Relaxed structures: I4/mmm KrF2(112) on I4/mmm CaO2(001)

4 cells of KrF2(112) on 9 of CaO2(001), with [3-1-1] along [120]; the film is strained by +3.1% and −4.4% in the plane and +1.8% along its normal. The learned potential PET-MAD placed the film on the substrate, for up to three pairs of terminations. DFT then relaxed up to 6 Å on each side of the interface, with the rest of the substrate held and the rest of the film rigid, and the same atoms of each slab alone.

The interface (54 Ca, 72 F, 36 Kr and 108 O atoms), relaxed in r2SCAN+rVV10:
270
Lattice="3.2731 6.5462 0 -13.0925 3.2731 0 0 0 53.76" pbc="T T F"
O -9.822 3.264 6.612
O -6.549 3.264 6.612
O -3.276 3.264 6.612
O -0.003 3.264 6.612
O -9.822 6.537 6.612
O -6.549 6.537 6.612
O -3.276 6.537 6.612
O -0.003 6.537 6.612
O -9.822 9.81 6.612
Ca -4.912 1.629 7.434
Ca -1.639 1.629 7.434
Ca -11.459 4.902 7.434
Ca -8.185 4.902 7.434
Ca -4.912 4.902 7.434
Ca -1.639 4.902 7.434
Ca 1.634 4.902 7.434
Ca -8.185 8.175 7.434
Ca -4.912 8.175 7.434
O -9.82 3.267 8.121
O -6.547 3.267 8.121
O -3.273 3.267 8.121
O 0 3.267 8.121
O -9.82 6.54 8.121
O -6.547 6.54 8.121
O -3.273 6.54 8.121
O 0 6.54 8.121
O -9.82 9.813 8.121
O -4.924 1.641 9.974
O -1.651 1.641 9.974
O -11.47 4.914 9.974
O -8.197 4.914 9.974
O -4.924 4.914 9.974
O -1.651 4.914 9.974
O 1.622 4.914 9.974
O -8.197 8.188 9.974
O -4.924 8.188 9.974
Ca -9.829 3.274 10.735
Ca -6.556 3.274 10.735
Ca -3.283 3.274 10.735
Ca -0.01 3.274 10.735
Ca -9.829 6.547 10.735
Ca -6.556 6.547 10.735
Ca -3.283 6.547 10.735
Ca -0.01 6.547 10.735
Ca 3.264 6.547 10.735
O -4.91 1.637 11.471
O -1.637 1.637 11.471
O -11.456 4.91 11.471
O -8.183 4.91 11.471
O -4.91 4.91 11.471
O -1.637 4.91 11.471
O 1.637 4.91 11.471
O -8.183 8.183 11.471
O -4.91 8.183 11.471
O 0 0 13.285
O -9.819 3.273 13.285
O -6.546 3.273 13.285
O -3.273 3.273 13.285
O 0 3.273 13.285
O -9.819 6.546 13.285
O -6.546 6.546 13.285
O -3.273 6.546 13.285
O 0 6.546 13.285
Ca -4.91 1.637 14.036
Ca -1.637 1.637 14.036
Ca -11.456 4.91 14.036
Ca -8.183 4.91 14.036
Ca -4.91 4.91 14.036
Ca -1.637 4.91 14.036
Ca 1.637 4.91 14.036
Ca -8.183 8.183 14.036
Ca -4.91 8.183 14.036
O 0 0 14.788
O -9.819 3.273 14.788
O -6.546 3.273 14.788
O -3.273 3.273 14.788
O 0 3.273 14.788
O -9.819 6.546 14.788
O -6.546 6.546 14.788
O -3.273 6.546 14.788
O 0 6.546 14.788
O -4.91 1.637 16.602
O -1.637 1.637 16.602
O -11.456 4.91 16.602
O -8.183 4.91 16.602
O -4.91 4.91 16.602
O -1.637 4.91 16.602
O 1.637 4.91 16.602
O -8.183 8.183 16.602
O -4.91 8.183 16.602
Ca 0 0 17.353
Ca -9.819 3.273 17.353
Ca -6.546 3.273 17.353
Ca -3.273 3.273 17.353
Ca 0 3.273 17.353
Ca -9.819 6.546 17.353
Ca -6.546 6.546 17.353
Ca -3.273 6.546 17.353
Ca 0 6.546 17.353
O -4.91 1.637 18.105
O -1.637 1.637 18.105
O -11.456 4.91 18.105
O -8.183 4.91 18.105
O -4.91 4.91 18.105
O -1.637 4.91 18.105
O 1.637 4.91 18.105
O -8.183 8.183 18.105
O -4.91 8.183 18.105
O 0 0 19.918
O -9.819 3.273 19.918
O -6.546 3.273 19.918
O -3.273 3.273 19.918
O 0 3.273 19.918
O -9.819 6.546 19.918
O -6.546 6.546 19.918
O -3.273 6.546 19.918
O 0 6.546 19.918
Ca -4.918 1.633 20.698
Ca -1.649 1.636 20.689
Ca -11.457 4.903 20.702
Ca -8.177 4.914 20.706
Ca -4.901 4.907 20.747
Ca -1.658 4.898 20.702
Ca 1.639 4.893 20.687
Ca -8.18 8.159 20.729
Ca -4.91 8.156 20.675
O -9.8 3.239 21.404
O -6.569 3.261 21.407
O -3.293 3.261 21.408
O -0.029 3.261 21.403
O -9.819 6.526 21.404
O -6.533 6.528 21.41
O -3.269 6.546 21.412
O -0.012 6.523 21.399
O -9.819 9.801 21.402
O -11.45 4.866 23.142
O 1.589 4.905 23.14
O -1.597 1.663 23.198
O -4.77 1.796 23.208
O -1.715 4.954 23.25
O -8.151 8.127 23.24
O -8.15 4.94 23.25
O -4.925 5.01 23.33
O -4.844 8.165 23.295
Ca -0.017 6.578 23.822
Ca -9.788 3.277 23.864
Ca -6.502 3.282 23.879
Ca 0.019 3.267 23.935
Ca -9.83 9.787 23.905
Ca -3.218 3.28 24.237
Ca -3.282 6.541 24.221
Ca -9.831 6.538 24.288
Ca -6.564 6.549 24.277
O -11.497 4.86 24.615
O 1.581 4.972 24.612
O -4.91 1.615 24.68
O -1.612 1.571 24.683
O -8.165 4.817 24.729
O -1.527 4.911 24.724
O -8.164 8.289 24.708
O -4.9 4.862 24.815
O -4.917 8.227 24.782
F -10.066 6.688 26.327
F -2.871 3.205 26.57
F -6.642 6.556 26.63
F -2.814 6.808 26.559
Kr 0.76 2.159 27.448
Kr -3.67 1.954 27.827
Kr -8.066 6.287 27.971
Kr -4.141 7.001 27.965
F -8.959 3.303 28.496
F -0.697 4.761 28.512
F -5.107 4.327 28.553
F -9.658 8.888 28.576
F -1.1 1.84 29.124
F -1.29 7.417 29.069
F -9.405 6.021 29.221
F -5.452 7.126 29.292
Kr -10.322 3.118 29.843
Kr -2.041 4.578 29.818
Kr 2.012 5.481 29.828
Kr -6.289 3.94 30.005
F -2.521 1.712 30.882
F -11.534 5.792 30.885
F -7.391 6.684 30.979
F -3.296 7.422 30.953
F -3.473 4.433 31.09
F 0.599 5.309 31.099
F -8.373 9.444 31.165
F -7.546 3.579 31.356
Kr -3.86 1.472 32.208
Kr 0.191 2.289 32.185
Kr -8.786 6.43 32.258
Kr -4.671 7.185 32.252
F -9.48 3.415 32.973
F -5.389 4.233 32.973
F -1.297 5.051 32.973
F 2.794 5.869 32.973
F -1.137 2.057 33.543
F -10.139 6.148 33.543
F -6.047 6.966 33.543
F -1.956 7.785 33.543
Kr -10.766 3.118 34.341
Kr -6.674 3.936 34.341
Kr -2.583 4.755 34.341
Kr 1.508 5.573 34.341
F -3.204 1.724 35.146
F 0.888 2.542 35.146
F -8.113 6.634 35.146
F -4.022 7.452 35.146
F -7.953 3.639 35.717
F -3.862 4.457 35.717
F 0.23 5.276 35.717
F -8.772 9.367 35.717
Kr -4.489 1.428 36.515
Kr -0.398 2.246 36.515
Kr -9.399 6.337 36.515
Kr -5.308 7.156 36.515
F -10.019 3.307 37.319
F -5.928 4.125 37.319
F -1.837 4.943 37.319
F 2.255 5.762 37.319
F -1.677 1.949 37.89
F -10.678 6.04 37.89
F -6.586 6.858 37.89
F -2.495 7.677 37.89
Kr -11.305 3.01 38.688
Kr -7.214 3.829 38.688
Kr -3.122 4.647 38.688
Kr 0.969 5.465 38.688
F -3.743 1.616 39.493
F 0.349 2.435 39.493
F -8.652 6.526 39.493
F -4.561 7.344 39.493
F -8.493 3.531 40.063
F -4.401 4.35 40.063
F -0.31 5.168 40.063
F -9.311 9.259 40.063
Kr -4.986 1.399 40.923
Kr -0.895 2.217 40.923
Kr -9.896 6.308 40.923
Kr -5.804 7.127 40.923
F -10.416 3.29 41.946
F -6.325 4.108 41.946
F -2.234 4.927 41.946
F 1.858 5.745 41.946
F -2.144 1.996 42.35
F -11.145 6.087 42.35
F -7.054 6.906 42.35
F -2.962 7.724 42.35
Kr -11.736 3.104 43.304
Kr -7.645 3.923 43.304
Kr -3.553 4.741 43.304
Kr 0.538 5.559 43.304
F -4.044 1.772 44.295
F 0.048 2.591 44.295
F -8.954 6.682 44.295
F -4.862 7.5 44.295
F -8.952 3.734 44.698
F -4.86 4.552 44.698
F -0.769 5.37 44.698
F -9.77 9.462 44.698
Kr -5.376 1.493 45.638
Kr -1.285 2.311 45.638
Kr -10.286 6.403 45.638
Kr -6.195 7.221 45.638
F -2.598 2.021 46.969
F -11.599 6.112 46.969
F -7.508 6.93 46.969
F -3.416 7.748 46.969

The strained slab of I4/mmm KrF2(112) alone (72 F and 36 Kr atoms), relaxed in r2SCAN+rVV10:
108
Lattice="3.2731 6.5462 0 -13.0925 3.2731 0 0 0 34.56" pbc="T T F"
F -1.804 1.704 7.328
F -10.775 5.816 7.321
F -6.709 6.621 7.331
F -2.592 7.436 7.323
Kr -3.173 1.488 8.606
Kr 0.95 2.317 8.598
Kr -8.077 6.403 8.61
Kr -3.962 7.216 8.599
F -8.646 3.373 9.432
F -4.519 4.193 9.445
F -0.467 5.01 9.428
F -9.446 9.107 9.44
F -4.546 1.268 9.917
F -0.421 2.086 9.908
F -9.45 6.176 9.92
F -5.335 7 9.909
Kr -10.009 3.156 10.735
Kr -5.881 3.973 10.748
Kr -1.837 4.793 10.727
Kr 2.281 5.611 10.74
F -2.286 1.798 11.706
F -11.282 5.89 11.704
F -7.202 6.705 11.699
F -3.101 7.523 11.705
F -11.398 2.931 12.014
F -7.268 3.757 12.029
F -3.226 4.564 12.004
F 0.896 5.395 12.023
Kr -3.645 1.561 13.008
Kr 0.45 2.378 13.009
Kr -8.555 6.467 13.007
Kr -4.46 7.291 13.01
F -9.239 3.495 13.761
F -5.148 4.313 13.761
F -1.057 5.131 13.761
F -10.058 9.223 13.761
F -4.988 1.318 14.332
F -0.897 2.137 14.332
F -9.898 6.228 14.332
F -5.806 7.046 14.332
Kr -10.525 3.198 15.13
Kr -6.434 4.016 15.13
Kr -2.342 4.835 15.13
Kr 1.749 5.653 15.13
F -2.963 1.804 15.935
F 1.129 2.622 15.935
F -7.873 6.714 15.935
F -3.781 7.532 15.935
F -7.713 3.719 16.505
F -3.621 4.538 16.505
F 0.47 5.356 16.505
F -8.531 9.447 16.505
Kr -4.249 1.508 17.303
Kr -0.157 2.326 17.303
Kr -9.158 6.417 17.303
Kr -5.067 7.236 17.303
F -9.779 3.387 18.108
F -5.687 4.205 18.108
F -1.596 5.023 18.108
F 2.495 5.842 18.108
F -1.436 2.029 18.679
F -10.437 6.12 18.679
F -6.346 6.938 18.679
F -2.254 7.757 18.679
Kr -11.065 3.09 19.477
Kr -6.973 3.909 19.477
Kr -2.882 4.727 19.477
Kr 1.21 5.545 19.477
F -3.502 1.696 20.282
F 0.589 2.515 20.282
F -8.412 6.606 20.282
F -4.32 7.424 20.282
F -8.252 3.611 20.852
F -4.161 4.43 20.852
F -0.069 5.248 20.852
F -9.07 9.339 20.852
Kr -4.745 1.479 21.712
Kr -0.654 2.297 21.712
Kr -9.655 6.388 21.712
Kr -5.564 7.207 21.712
F -10.176 3.37 22.734
F -6.085 4.188 22.734
F -1.993 5.007 22.734
F 2.098 5.825 22.734
F -1.903 2.076 23.139
F -10.905 6.168 23.139
F -6.813 6.986 23.139
F -2.722 7.804 23.139
Kr -11.496 3.184 24.093
Kr -7.404 4.003 24.093
Kr -3.313 4.821 24.093
Kr 0.779 5.639 24.093
F -3.803 1.852 25.084
F 0.288 2.671 25.084
F -8.713 6.762 25.084
F -4.622 7.58 25.084
F -8.711 3.814 25.486
F -4.62 4.632 25.486
F -0.528 5.45 25.486
F -9.529 9.542 25.486
Kr -5.136 1.573 26.426
Kr -1.044 2.391 26.426
Kr -10.045 6.483 26.426
Kr -5.954 7.301 26.426
F -2.357 2.101 27.758
F -11.359 6.192 27.758
F -7.267 7.01 27.758
F -3.176 7.829 27.758
